Relaxed structures from a DFT study of these cases:
- an O vacancy with added 2 H near the interface of Si4O5N2 on Si(001)
- an O vacancy near the interface of Si4O5N2 on Si(001)

They can include metastable forms and reference structures, such as a clean host or a free molecule. Learned potentials proposed many of the starting structures, and made any amorphous part.

A periodic cell (H8N22O53Si154), relaxed in r2SCAN:
237
Lattice="11.5491 0 0 0 11.5491 0 -0.5436 -0.5228 28.8671" pbc="T T T"
O 10.896 7.307 0.16
O 0.384 11.349 0.289
O 3.295 11.325 0.318
Si 10.289 11.422 0.484
Si 2.184 3.554 0.63
Si 9.283 3.852 0.58
O 5.139 6.024 0.586
Si 4.561 7.535 0.647
Si 4.937 11.254 0.62
Si 5.19 3.286 0.816
Si 9.451 7.452 1.001
Si 2.26 7.586 1.007
Si 1.834 11.35 1.11
Si 9.549 1.789 1.804
O 5.544 8.072 1.831
Si 5.458 5.236 2.031
Si 1.776 5.52 2.006
Si 9.537 9.585 1.952
Si 5.476 1.459 2.126
Si 1.824 1.828 2.216
Si 9.354 5.524 2.233
Si 5.523 9.663 2.28
Si 1.806 9.422 2.369
Si 7.573 1.719 3.257
Si 11.343 1.857 3.402
Si 7.369 5.607 3.42
Si 11.389 5.556 3.417
Si 7.604 9.653 3.384
Si 3.632 5.556 3.494
Si 11.326 9.454 3.503
Si 3.684 1.724 3.617
Si 3.676 9.564 3.731
Si 7.485 3.647 4.73
Si 7.484 7.612 4.702
Si 7.572 -0.067 4.813
Si 11.345 7.496 4.801
Si 11.355 11.446 4.773
Si 3.688 3.682 4.907
Si 11.368 3.7 4.851
Si 3.686 7.509 4.863
Si 3.631 11.447 5.041
Si 9.398 7.527 6.127
Si 9.47 -0.11 6.184
Si 1.736 3.679 6.228
Si 5.633 3.667 6.21
Si 9.405 3.696 6.157
Si 1.725 7.53 6.177
Si 5.627 7.553 6.178
Si 1.659 11.432 6.245
Si 5.647 11.425 6.215
Si 5.641 5.622 7.545
Si 9.412 5.625 7.533
Si 1.702 9.471 7.526
Si 5.608 9.479 7.544
Si 9.44 9.473 7.5
Si 1.717 1.777 7.606
Si 5.619 1.762 7.591
Si 9.449 1.787 7.564
Si 1.738 5.625 7.569
Si 3.672 1.749 8.918
Si 7.534 1.75 8.939
Si 3.691 5.629 8.908
Si 7.527 5.624 8.943
Si 11.348 5.628 8.917
Si 3.641 9.492 8.864
Si 7.534 9.481 8.898
Si 11.352 9.479 8.894
Si 11.359 1.774 8.953
Si 3.657 7.592 10.247
Si -0.178 -0.169 10.303
Si 3.655 -0.174 10.278
Si 7.525 -0.174 10.313
Si -0.178 3.693 10.286
Si 3.681 3.675 10.256
Si 7.523 3.674 10.269
Si -0.175 7.582 10.265
Si 7.529 7.578 10.272
Si 9.439 3.643 11.614
Si 1.766 3.658 11.63
Si 5.6 3.674 11.619
Si 1.746 7.553 11.65
Si 9.462 7.601 11.622
Si 5.581 7.654 11.601
Si 1.759 -0.179 11.68
Si 5.565 -0.176 11.653
Si 9.457 -0.17 11.678
Si 9.489 5.613 12.842
Si 5.55 5.686 12.834
Si 5.567 1.742 13.003
Si 1.741 1.75 13.046
Si 9.444 1.752 13.04
Si 1.758 5.583 12.963
Si 1.801 9.454 13.076
Si 5.61 9.512 13.111
Si 9.454 9.48 13.08
Si 7.524 5.781 14.039
Si -0.21 5.451 14.259
Si 3.712 5.654 14.291
Si -0.188 1.697 14.428
Si 7.485 1.726 14.368
Si 3.673 1.784 14.414
Si -0.145 9.402 14.411
Si 3.704 9.445 14.53
Si 7.554 9.621 14.511
Si 7.338 3.86 15.275
Si -0.096 7.359 15.577
Si 7.537 7.551 15.598
Si 3.637 3.771 15.716
Si -0.187 -0.244 15.805
Si 3.711 -0.112 15.818
Si -0.27 3.6 15.816
Si 3.735 7.446 15.863
Si 7.622 -0.009 16.042
Si 9.07 3.868 16.744
Si 5.629 4.436 16.788
Si 9.499 7.095 16.79
Si 1.734 6.729 16.91
Si 5.777 6.789 16.941
Si 1.722 4.29 17.014
Si 1.728 0.142 17.057
H 1.715 1.641 17.072
Si 5.576 -0.026 17.28
N 9.279 5.437 17.413
Si 9.678 -0.036 17.469
O 8.307 2.765 17.771
O 5.361 10.11 18.159
O 6.043 3.952 18.339
H 1.544 7.314 18.25
N 5.653 1.345 18.417
N 9.801 7.635 18.438
O 10.243 1.136 18.51
O 1.991 3.694 18.529
O 6.263 6.961 18.505
O 9.473 10.239 18.459
Si 6.905 2.598 18.597
Si 9.693 6 18.953
Si 1.827 -0.053 19.409
Si 9.382 8.945 19.431
O 11.108 5.4 19.46
O 3.335 8.719 19.468
Si 4.416 9.948 19.486
N 3.559 -0.091 19.587
Si 4.54 1.326 19.781
Si 7.123 7.053 19.879
Si 10.852 1.37 20.015
N 1.033 1.507 19.957
Si 1.925 3.045 20.019
N 7.785 8.656 19.995
O 7.409 2.311 20.098
N 8.469 5.915 20.122
N 1.189 10.061 20.226
N 3.484 2.527 20.564
O 1.315 7.091 20.607
Si 2.098 8.57 20.562
O 7.537 -0.315 20.789
Si 0.43 5.694 20.803
O 10.322 9.089 20.797
O 5.385 9.686 20.758
O 10.533 0.063 20.902
O 10.14 2.561 20.868
H 6.131 6.833 20.932
O 1.332 4.303 20.96
Si 6.987 9.732 21.043
Si 7.049 1.176 21.223
Si -0.187 10.278 21.239
N 5.368 1.159 21.335
Si 8.999 5.645 21.732
H 2.658 8.676 21.912
N 10.738 5.873 22.024
H 2.903 0.517 22.076
Si 3.879 1.612 22.064
Si 9.254 2.679 22.25
O 8.611 4.159 22.242
O 8.01 1.642 22.436
O 8.082 6.698 22.554
O 7.275 9.266 22.582
O 0.377 10.457 22.758
Si 7.206 7.818 23.311
O 5.619 7.425 23.368
O 10.191 2.429 23.537
O 3.944 2.049 23.636
H 1.235 4.723 23.748
Si 10.952 6.172 23.713
O 10.802 7.76 24.063
Si 0.966 10.934 24.218
H 7.063 4.394 24.326
N 0.853 5.474 24.309
O 3.212 8.098 24.349
O 2.491 -0.05 24.36
O 9.638 5.551 24.454
Si 4.691 7.515 24.692
O 0.067 0.611 24.756
Si 3.567 1.049 24.907
N 7.821 7.76 24.912
Si 10.452 1.702 24.957
N 0.865 9.504 25.145
N 7.098 4.963 25.161
Si 8.373 6.097 25.312
Si 10.89 8.771 25.337
O 4.893 0.272 25.418
O 4.585 6.03 25.374
O 9.775 9.936 25.412
O 9.163 0.94 25.576
Si 2.183 8.52 25.553
N 5.365 8.623 25.822
O 10.896 2.852 25.987
Si 1.338 5.565 25.967
Si 7.046 8.838 26.03
N 7.255 10.559 26.015
O 3.017 1.968 26.119
Si 5.723 5.15 26.161
O 1.792 7.095 26.221
Si 8.88 11.031 26.225
O 2.468 4.486 26.393
Si 5.915 -0.076 26.648
O 10.854 7.935 26.716
O 2.951 9.397 26.66
N 5.09 3.678 26.786
N 8.857 6.163 26.939
Si 3.393 3.298 27.005
N -0.002 5.281 27.015
Si 4.444 9.107 27.174
O 6.475 1.303 27.291
Si -0.416 3.649 27.362
O 6.281 6.039 27.413
Si 10.443 6.53 27.424
O 7.444 8.388 27.547
O 9.218 11.03 27.817
Si 6.075 2.759 27.918
Si 7.613 6.801 27.944
N 5.093 10.543 27.88
O 0.722 2.836 28.162
O 4.362 7.89 28.216
O 7.443 3.442 28.449
O 9.913 3.65 28.39
H 1.197 7.314 28.521
N 3.184 2.987 28.719

A periodic cell (H8N22O53Si154), relaxed in r2SCAN:
237
Lattice="11.5491 0 0 0 11.5491 0 -0.5436 -0.5228 28.8671" pbc="T T T"
O 10.873 7.308 0.152
O 3.286 11.325 0.332
O 0.384 11.357 0.301
Si 9.262 3.836 0.548
Si 10.288 11.416 0.495
O 5.106 6.022 0.591
Si 4.929 11.255 0.626
Si 2.151 3.563 0.688
Si 4.548 7.541 0.651
Si 5.134 3.271 0.832
Si 9.44 7.463 1.008
Si 2.252 7.59 1.024
Si 1.83 11.355 1.129
Si 9.551 1.79 1.805
O 5.554 8.073 1.82
Si 5.447 5.23 2.029
Si 1.786 5.532 2.046
Si 9.548 9.587 1.971
Si 5.472 1.453 2.143
Si 9.381 5.514 2.209
Si 1.827 1.823 2.255
Si 5.534 9.662 2.277
Si 1.811 9.427 2.386
Si 7.579 1.718 3.263
Si 11.34 1.855 3.419
Si 7.387 5.591 3.399
Si 11.394 5.559 3.433
Si 7.612 9.651 3.393
Si 3.649 5.562 3.519
Si 11.336 9.456 3.522
Si 3.693 1.718 3.646
Si 3.692 9.566 3.737
Si 7.502 3.647 4.734
Si 7.505 7.599 4.695
Si 7.587 -0.069 4.823
Si 11.36 7.498 4.816
Si 11.366 11.446 4.793
Si 3.708 3.684 4.925
Si 11.381 3.7 4.864
Si 3.709 7.516 4.877
Si 3.652 11.44 5.062
Si 9.414 7.529 6.134
Si 9.484 -0.111 6.2
Si 1.754 3.681 6.241
Si 5.657 3.669 6.224
Si 9.422 3.698 6.168
Si 1.747 7.534 6.186
Si 5.655 7.553 6.184
Si 5.67 11.425 6.234
Si 1.677 11.433 6.261
Si 9.44 5.63 7.541
Si 1.73 9.471 7.539
Si 9.465 9.471 7.512
Si 1.746 1.78 7.62
Si 5.651 1.765 7.609
Si 9.474 1.789 7.577
Si 1.767 5.631 7.578
Si 5.671 5.627 7.557
Si 5.642 9.475 7.557
Si 3.703 1.755 8.933
Si 3.721 5.635 8.918
Si 11.38 5.639 8.924
Si -0.166 9.48 8.908
Si 3.673 9.491 8.874
Si 7.566 9.48 8.914
Si -0.161 1.779 8.965
Si 7.567 1.755 8.96
Si 7.561 5.632 8.952
Si -0.139 -0.166 10.314
Si 3.694 -0.174 10.289
Si 7.567 -0.176 10.328
Si -0.138 3.706 10.288
Si 3.717 3.685 10.269
Si 7.567 3.689 10.281
Si -0.136 7.587 10.284
Si 3.694 7.595 10.263
Si 7.572 7.579 10.292
Si 1.8 3.669 11.64
Si 5.643 3.691 11.625
Si 9.488 3.668 11.622
Si 9.507 7.611 11.645
Si 5.623 7.653 11.616
Si 1.8 -0.177 11.693
Si 5.608 -0.178 11.663
Si 9.503 -0.17 11.693
Si 1.788 7.558 11.672
Si 9.545 5.629 12.872
Si 5.592 5.693 12.861
Si 1.786 1.76 13.049
Si 5.625 1.754 12.989
Si 9.5 1.769 13.027
Si 1.8 5.586 12.988
Si 1.846 9.461 13.099
Si 5.663 9.509 13.123
Si 9.512 9.487 13.111
Si 7.574 5.803 14.058
Si 7.549 1.757 14.345
Si -0.155 5.471 14.304
Si 3.751 5.646 14.323
Si -0.147 1.698 14.427
Si 3.738 1.802 14.39
Si -0.085 9.402 14.457
Si 3.76 9.442 14.542
Si 7.605 9.642 14.532
Si 7.403 3.874 15.283
Si 7.595 7.571 15.621
Si 3.72 3.751 15.744
Si -0.036 7.368 15.658
Si -0.13 -0.225 15.825
Si 3.818 -0.086 15.777
Si -0.207 3.587 15.821
Si 3.764 7.446 15.889
Si 7.705 0.051 16.024
Si 9.144 3.867 16.743
Si 5.713 4.458 16.812
Si 9.542 7.083 16.836
Si 5.813 6.811 16.933
Si 1.837 0.141 16.987
H 1.884 1.661 17.038
Si 1.789 4.243 17.018
Si 1.791 6.65 16.955
Si 5.675 0.121 17.251
N 9.32 5.425 17.432
Si 9.721 -0.049 17.494
O 8.4 2.781 17.792
O 5.535 10.294 18.163
N 5.706 1.487 18.392
O 6.18 4.048 18.377
H 1.702 6.982 18.413
O 9.452 10.198 18.432
O 6.25 7.007 18.505
N 9.817 7.59 18.494
Si 1.653 9.3 18.516
O 10.247 1.089 18.583
Si 7.002 2.662 18.621
O 2.029 3.801 18.598
O 3.273 9.05 18.919
Si 9.678 5.954 19
Si 1.895 0.188 19.358
Si 9.402 8.93 19.446
Si 4.428 10.101 19.351
N 3.621 0.085 19.529
O 11.049 5.288 19.549
Si 4.603 1.471 19.766
N 1.03 1.596 19.922
Si 7.11 7.044 19.88
N 1.166 10.299 19.921
Si 1.935 3.074 20.047
N 7.806 8.63 20.027
Si 10.857 1.365 20.079
O 7.49 2.283 20.11
N 8.411 5.868 20.132
N 3.506 2.609 20.586
O 5.298 9.63 20.646
O 10.441 9.093 20.724
O 7.467 -0.36 20.766
O 10.134 2.557 20.922
H 6.096 6.843 20.918
O 10.614 0.077 21.018
Si 0.287 5.447 20.963
H 2.217 6.612 21.009
O 1.267 6.745 21.021
Si 6.903 9.691 21.006
O 1.212 4.098 21.106
Si -0.041 10.271 21.123
Si 7.069 1.149 21.22
N 5.396 1.244 21.327
Si 8.86 5.56 21.761
H 2.929 0.54 22.038
Si 3.895 1.645 22.06
N 10.574 5.721 22.097
O 8.441 4.075 22.249
Si 9.21 2.651 22.282
O 8.039 1.533 22.451
O 7.977 6.643 22.574
O 7.132 9.222 22.556
O 0.645 10.349 22.601
Si 7.112 7.784 23.312
O 5.536 7.363 23.385
O 3.929 2.053 23.64
O 10.132 2.498 23.592
Si 10.852 6.114 23.749
H 1.057 4.59 23.818
O 10.728 7.712 24.056
Si 0.999 10.876 24.113
N 0.77 5.422 24.319
O 3.157 8.085 24.34
O 2.494 -0.065 24.364
H 6.989 4.376 24.381
O 0.009 0.533 24.526
O 9.546 5.511 24.513
Si 4.628 7.505 24.714
Si 3.552 1.049 24.908
Si 10.482 1.661 24.928
N 7.748 7.756 24.91
N 0.818 9.48 25.091
N 7.015 4.967 25.2
Si 8.289 6.098 25.344
Si 10.847 8.744 25.312
O 4.889 0.293 25.419
O 4.508 6.042 25.439
O 9.73 9.905 25.405
Si 2.124 8.496 25.54
O 9.21 0.923 25.613
N 5.311 8.642 25.813
O -0.482 2.741 25.972
Si 1.273 5.535 25.968
Si 6.994 8.849 26.03
N 7.234 10.57 26.022
O 2.985 1.954 26.126
Si 5.654 5.159 26.21
O 1.731 7.066 26.201
Si 8.871 11.014 26.236
O 2.399 4.458 26.412
Si 5.898 -0.062 26.655
O 10.825 7.908 26.694
O 2.884 9.373 26.658
N 5.032 3.678 26.818
Si 3.341 3.283 27.024
N -0.07 5.244 27.015
N 8.793 6.182 26.962
Si 4.388 9.121 27.168
O 6.46 1.315 27.308
Si -0.446 3.596 27.34
Si 10.395 6.515 27.417
O 6.229 6.052 27.451
O 7.383 8.403 27.552
O 9.21 10.989 27.828
Si 6.018 2.756 27.947
N 5.05 10.556 27.87
Si 7.561 6.825 27.972
O 9.762 3.528 28.202
O 4.325 7.909 28.221
O 0.627 2.847 28.276
O 7.339 3.47 28.546
H 1.179 7.296 28.537
N 3.127 2.972 28.736

A periodic cell (H8N22O53Si154, charge +1, net moment 1 μB), relaxed in r2SCAN:
237
Lattice="11.5491 0 0 0 11.5491 0 -0.5436 -0.5228 28.8671" pbc="T T T"
O 10.896 7.307 0.161
O 0.381 11.348 0.304
O 3.294 11.328 0.336
Si 10.284 11.424 0.481
Si 2.183 3.551 0.622
Si 9.281 3.854 0.577
O 5.14 6.022 0.592
Si 4.565 7.535 0.646
Si 4.94 11.259 0.616
Si 5.19 3.283 0.808
Si 9.449 7.45 0.994
Si 2.262 7.584 1.004
Si 1.832 11.35 1.116
Si 9.545 1.791 1.809
O 5.547 8.075 1.833
Si 5.459 5.233 2.034
Si 1.776 5.519 2.011
Si 9.53 9.582 1.953
Si 5.48 1.463 2.132
Si 1.82 1.833 2.226
Si 9.353 5.526 2.235
Si 5.522 9.662 2.288
Si 1.803 9.412 2.376
Si 7.574 1.719 3.262
Si 11.339 1.859 3.404
Si 7.37 5.604 3.422
Si 11.387 5.553 3.416
Si 7.603 9.655 3.391
Si 3.63 5.548 3.495
Si 11.319 9.458 3.502
Si 3.685 1.722 3.616
Si 3.671 9.56 3.735
Si 7.485 3.647 4.736
Si 7.484 7.611 4.705
Si 7.573 -0.067 4.821
Si 11.346 7.495 4.802
Si 11.353 11.444 4.78
Si 3.687 3.68 4.914
Si 11.365 3.702 4.857
Si 3.687 7.502 4.868
Si 3.633 11.443 5.047
Si 9.397 7.528 6.127
Si 9.468 -0.109 6.19
Si 1.734 3.677 6.231
Si 5.633 3.664 6.213
Si 9.404 3.695 6.16
Si 1.724 7.53 6.177
Si 5.628 7.552 6.18
Si 1.657 11.433 6.248
Si 5.648 11.425 6.219
Si 5.637 5.621 7.547
Si 9.413 5.625 7.533
Si 1.706 9.469 7.529
Si 5.608 9.478 7.547
Si 9.441 9.472 7.501
Si 1.718 1.777 7.61
Si 5.617 1.763 7.596
Si 9.449 1.788 7.568
Si 1.737 5.624 7.57
Si 3.672 1.748 8.921
Si 7.534 1.749 8.94
Si 3.69 5.63 8.909
Si 7.527 5.625 8.94
Si 11.347 5.63 8.916
Si 3.643 9.491 8.867
Si 7.534 9.481 8.898
Si 11.351 9.479 8.894
Si 11.358 1.773 8.954
Si 3.657 7.59 10.248
Si -0.175 -0.17 10.302
Si 3.656 -0.174 10.28
Si 7.525 -0.174 10.311
Si -0.176 3.694 10.283
Si 3.678 3.677 10.255
Si 7.522 3.675 10.265
Si -0.173 7.581 10.263
Si 7.529 7.577 10.27
Si 9.438 3.642 11.609
Si 1.764 3.659 11.63
Si 5.599 3.675 11.617
Si 1.746 7.555 11.65
Si 9.461 7.602 11.619
Si 5.582 7.654 11.602
Si 1.758 -0.18 11.681
Si 5.567 -0.177 11.654
Si 9.458 -0.171 11.675
Si 9.49 5.613 12.835
Si 5.547 5.685 12.831
Si 5.567 1.745 13
Si 1.742 1.75 13.043
Si 9.445 1.75 13.034
Si 1.758 5.586 12.96
Si 1.802 9.454 13.077
Si 5.611 9.512 13.109
Si 9.455 9.48 13.076
Si 7.524 5.781 14.037
Si -0.211 5.451 14.258
Si 3.71 5.656 14.292
Si -0.189 1.696 14.427
Si 7.487 1.725 14.366
Si 3.673 1.784 14.414
Si -0.145 9.403 14.412
Si 3.705 9.446 14.53
Si 7.556 9.622 14.51
Si 7.336 3.86 15.27
Si -0.093 7.359 15.575
Si 7.538 7.552 15.594
Si 3.638 3.771 15.712
Si -0.184 -0.243 15.804
Si 3.71 -0.111 15.818
Si -0.267 3.601 15.811
Si 3.736 7.448 15.862
Si 7.623 -0.009 16.04
Si 9.069 3.867 16.745
Si 5.631 4.438 16.787
Si 9.5 7.094 16.791
Si 1.735 6.73 16.911
Si 5.779 6.792 16.942
Si 1.725 4.291 17.016
Si 1.728 0.142 17.06
H 1.712 1.641 17.063
Si 5.576 -0.025 17.283
N 9.281 5.436 17.409
Si 9.681 -0.035 17.472
O 8.306 2.764 17.764
H 1.542 7.319 18.248
O 5.36 10.11 18.154
O 6.047 3.952 18.334
N 5.653 1.346 18.414
N 9.8 7.635 18.435
O 10.245 1.138 18.506
O 1.993 3.691 18.525
O 6.267 6.961 18.502
O 9.473 10.236 18.452
Si 6.906 2.597 18.597
Si 9.693 6 18.954
Si 1.828 -0.052 19.414
Si 9.382 8.945 19.431
O 11.11 5.401 19.456
O 3.335 8.72 19.464
Si 4.416 9.947 19.485
N 3.561 -0.09 19.583
Si 4.54 1.327 19.781
Si 7.124 7.053 19.881
Si 10.854 1.371 20.016
N 1.034 1.507 19.955
Si 1.926 3.045 20.019
N 7.786 8.656 19.993
O 7.412 2.309 20.095
N 8.469 5.915 20.121
N 1.191 10.062 20.228
N 3.485 2.528 20.562
O 1.315 7.092 20.603
Si 2.101 8.57 20.562
O 7.539 -0.315 20.785
Si 0.431 5.695 20.8
O 10.324 9.088 20.793
O 5.386 9.686 20.756
O 10.533 0.062 20.898
O 10.141 2.562 20.865
H 6.128 6.833 20.93
O 1.333 4.304 20.955
Si 6.988 9.733 21.042
Si 7.051 1.176 21.223
Si -0.187 10.278 21.238
N 5.37 1.161 21.333
Si 9 5.644 21.731
H 2.663 8.674 21.911
N 10.739 5.873 22.022
H 2.906 0.519 22.076
Si 3.882 1.613 22.064
Si 9.256 2.68 22.248
O 8.611 4.159 22.241
O 8.013 1.641 22.435
O 8.082 6.697 22.553
O 7.276 9.266 22.581
O 0.373 10.458 22.759
Si 7.206 7.818 23.309
O 5.619 7.426 23.368
O 10.194 2.429 23.535
O 3.946 2.048 23.637
H 1.243 4.729 23.746
Si 10.954 6.172 23.711
O 10.802 7.758 24.065
Si 0.964 10.935 24.218
H 7.06 4.395 24.324
N 0.853 5.474 24.31
O 2.49 -0.051 24.359
O 3.21 8.1 24.352
O 9.64 5.549 24.454
Si 4.69 7.516 24.69
O 0.067 0.61 24.76
Si 3.566 1.047 24.904
N 7.821 7.758 24.912
Si 10.451 1.702 24.954
N 0.863 9.505 25.147
N 7.098 4.961 25.161
Si 8.374 6.096 25.309
Si 10.89 8.77 25.336
O 4.891 0.27 25.421
O 4.583 6.031 25.375
O 9.773 9.934 25.413
O 9.161 0.941 25.575
Si 2.181 8.521 25.555
N 5.365 8.623 25.823
O 10.889 2.852 25.988
Si 1.338 5.567 25.966
Si 7.047 8.837 26.029
N 7.255 10.558 26.018
O 3.016 1.965 26.12
Si 5.723 5.152 26.158
O 1.791 7.096 26.226
Si 8.88 11.033 26.221
O 2.467 4.487 26.399
Si 5.917 -0.076 26.645
O 10.852 7.936 26.718
O 2.948 9.396 26.667
N 5.089 3.678 26.785
N 8.856 6.16 26.938
Si 3.393 3.296 26.997
N -0.002 5.282 27.017
Si 4.443 9.107 27.171
O 6.477 1.3 27.294
Si -0.419 3.65 27.358
O 6.277 6.036 27.416
Si 10.442 6.531 27.421
O 7.443 8.387 27.549
O 9.22 11.034 27.817
Si 6.076 2.759 27.91
Si 7.61 6.8 27.938
N 5.091 10.544 27.883
O 0.718 2.834 28.162
O 4.364 7.895 28.222
O 9.916 3.65 28.397
O 7.44 3.442 28.451
H 1.195 7.317 28.521
N 3.184 2.983 28.719

A periodic cell (H8N22O53Si154, charge +2), relaxed in r2SCAN:
237
Lattice="11.5491 0 0 0 11.5491 0 -0.5436 -0.5228 28.8671" pbc="T T T"
O 10.898 7.298 0.144
O 3.294 11.329 0.321
O 0.397 11.364 0.299
Si 9.284 3.828 0.528
Si 10.302 11.415 0.499
O 5.124 6.029 0.588
Si 4.935 11.257 0.625
Si 2.168 3.566 0.693
Si 4.557 7.545 0.652
Si 5.152 3.276 0.836
Si 9.464 7.458 1.007
Si 2.261 7.6 1.022
Si 1.842 11.363 1.126
Si 9.558 1.793 1.802
O 5.557 8.082 1.823
Si 5.46 5.24 2.029
Si 1.794 5.543 2.043
Si 9.557 9.589 1.968
Si 5.476 1.457 2.145
Si 9.398 5.508 2.199
Si 1.835 1.829 2.258
Si 5.537 9.671 2.28
Si 1.816 9.438 2.387
Si 7.582 1.733 3.261
Si 11.344 1.871 3.417
Si 7.4 5.606 3.391
Si 11.402 5.574 3.434
Si 7.617 9.666 3.39
Si 3.656 5.579 3.516
Si 11.339 9.473 3.525
Si 3.698 1.734 3.649
Si 3.695 9.585 3.741
Si 7.5 3.666 4.731
Si 7.506 7.617 4.691
Si 7.585 -0.05 4.822
Si 11.361 -0.082 4.796
Si 11.357 7.516 4.817
Si 3.705 3.704 4.924
Si 11.378 3.718 4.864
Si 3.706 7.535 4.878
Si 3.649 -0.089 5.068
Si 9.408 7.558 6.136
Si 5.668 -0.096 6.237
Si 9.476 -0.081 6.205
Si 1.75 3.707 6.24
Si 5.653 3.697 6.221
Si 9.415 3.725 6.167
Si 1.741 7.56 6.187
Si 5.653 7.58 6.183
Si 1.671 -0.088 6.264
Si 9.426 5.659 7.54
Si 1.715 9.5 7.541
Si 9.448 9.503 7.518
Si 1.733 1.812 7.624
Si 5.64 1.8 7.612
Si 9.458 1.824 7.583
Si 1.755 5.658 7.577
Si 5.659 5.655 7.554
Si 5.632 9.505 7.56
Si 3.69 1.794 8.936
Si 3.708 5.669 8.916
Si 11.365 5.672 8.922
Si 3.658 9.528 8.874
Si 7.549 9.524 8.927
Si 11.365 9.518 8.909
Si 7.55 1.806 8.973
Si 11.372 1.819 8.968
Si 7.545 5.671 8.951
Si -0.163 -0.125 10.316
Si 3.67 -0.134 10.29
Si 7.539 -0.122 10.339
Si -0.16 3.747 10.295
Si 3.699 3.727 10.275
Si 7.543 3.745 10.301
Si -0.159 7.622 10.278
Si 3.674 7.631 10.258
Si 7.547 7.614 10.294
Si 1.779 3.713 11.644
Si 9.469 3.722 11.639
Si 5.613 3.751 11.648
Si 9.483 7.649 11.641
Si 5.594 7.699 11.618
Si 1.774 -0.127 11.694
Si 5.572 -0.115 11.673
Si 9.479 -0.11 11.698
Si 1.763 7.601 11.661
Si 9.52 5.686 12.898
Si 5.547 5.759 12.891
Si 5.582 1.817 13.012
Si 9.468 1.827 13.047
Si 1.776 5.639 12.984
Si 1.76 1.81 13.059
Si 1.82 9.503 13.085
Si 9.472 9.53 13.089
Si 5.635 9.56 13.114
Si 7.539 5.829 14.076
Si -0.16 5.516 14.324
Si -0.17 1.775 14.441
Si 7.511 1.783 14.362
Si 3.691 1.894 14.423
Si 3.688 5.731 14.362
Si -0.127 9.473 14.419
Si 3.729 9.519 14.527
Si 7.577 9.68 14.518
Si 7.327 3.899 15.295
Si -0.079 7.455 15.642
Si 7.498 7.619 15.622
Si -0.174 -0.177 15.804
Si 3.793 -0.023 15.775
Si 3.633 3.86 15.803
Si -0.247 3.664 15.871
Si 3.725 7.559 15.918
Si 7.669 0.051 16.03
Si 9.068 3.861 16.742
Si 9.457 7.051 16.732
Si 5.65 4.479 16.847
Si 1.795 0.269 16.931
H 1.768 1.77 16.992
Si 5.756 6.831 16.972
Si 1.724 6.938 17.103
Si 1.717 4.36 17.154
Si 5.645 0.076 17.253
N 9.263 5.447 17.435
Si 9.691 -0.056 17.474
O 8.345 2.79 17.811
O 5.52 10.213 18.144
N 5.669 1.423 18.413
O 6.111 4.019 18.398
H 10.954 7.762 18.376
O 9.523 10.159 18.432
O 6.244 7.007 18.536
N 9.948 7.597 18.495
O 10.212 1.075 18.567
Si 6.941 2.636 18.636
O 1.968 3.742 18.655
Si 9.688 5.884 18.993
Si 1.874 8.556 19.088
O 3.471 8.767 19.132
Si 1.895 -0.002 19.229
Si 4.513 10.011 19.404
N 3.603 -0.078 19.535
O 11.106 5.311 19.506
Si 9.392 8.958 19.496
Si 4.572 1.348 19.782
N 1.2 9.986 19.812
N 1.05 1.418 19.91
Si 7.101 7.015 19.906
N 7.825 8.604 20.013
Si 10.869 1.266 20.052
O 7.448 2.275 20.121
Si 1.915 2.935 20.071
N 8.451 5.882 20.122
N 3.487 2.485 20.593
O 10.471 8.965 20.741
O 5.386 9.613 20.703
O 7.541 -0.372 20.755
O 1.395 6.668 20.818
O 10.652 -0.089 20.9
O 10.159 2.432 20.93
Si 0.323 5.378 20.947
H 6.111 6.807 20.957
Si 6.981 9.688 21.045
O 1.171 3.99 21.11
Si 0.011 10.144 21.104
Si 7.069 1.123 21.225
N 5.39 1.125 21.325
H 2.006 6.771 21.562
Si 8.909 5.557 21.767
H 2.955 0.427 22.063
Si 3.9 1.546 22.083
N 10.633 5.715 22.075
O 8.5 4.055 22.184
Si 9.228 2.612 22.283
O 8.029 1.525 22.456
O 8.015 6.644 22.545
O 0.753 10.294 22.533
O 7.249 9.212 22.571
Si 7.163 7.773 23.333
O 5.579 7.389 23.365
O 3.94 2.01 23.636
O 10.14 2.493 23.594
Si 10.877 6.092 23.756
H 0.94 4.465 23.9
O 10.761 7.691 24.031
Si 1.035 10.847 24.088
N 0.803 5.393 24.29
O 3.189 8.069 24.305
O 2.514 -0.088 24.37
O 0.009 0.496 24.418
H 7.025 4.314 24.399
O 9.551 5.487 24.47
Si 4.664 7.498 24.704
Si 3.574 1.023 24.929
Si 10.516 1.629 24.916
N 7.785 7.729 24.92
N 0.84 9.451 25.05
N 7.036 4.944 25.188
Si 10.868 8.722 25.304
O 4.916 0.27 25.416
O 4.541 6.027 25.404
Si 8.311 6.063 25.352
O 9.755 9.883 25.398
Si 2.155 8.478 25.515
O 9.25 0.894 25.602
N 5.337 8.628 25.809
O -0.416 2.698 25.95
Si 1.3 5.512 25.96
Si 7.02 8.833 26.039
N 7.259 10.553 26.019
O 3.004 1.934 26.133
Si 5.672 5.141 26.201
O 1.754 7.046 26.158
Si 8.896 10.992 26.239
O 2.425 4.437 26.391
O 2.908 9.359 26.628
Si 5.924 -0.076 26.662
O 10.855 7.874 26.672
N 5.051 3.663 26.81
Si 3.362 3.269 27.029
N -0.05 5.214 26.993
N 8.822 6.151 26.959
Si 4.407 9.111 27.165
O 6.481 1.305 27.306
Si -0.419 3.561 27.327
O 6.252 6.046 27.428
Si 10.422 6.488 27.415
O 7.416 8.383 27.552
O 9.231 10.975 27.826
Si 6.037 2.747 27.948
N 5.065 10.545 27.867
Si 7.586 6.802 27.971
O 9.774 3.483 28.161
O 4.335 7.898 28.21
O 0.652 2.834 28.274
O 7.356 3.474 28.535
H 1.194 7.307 28.53
N 3.145 2.977 28.738
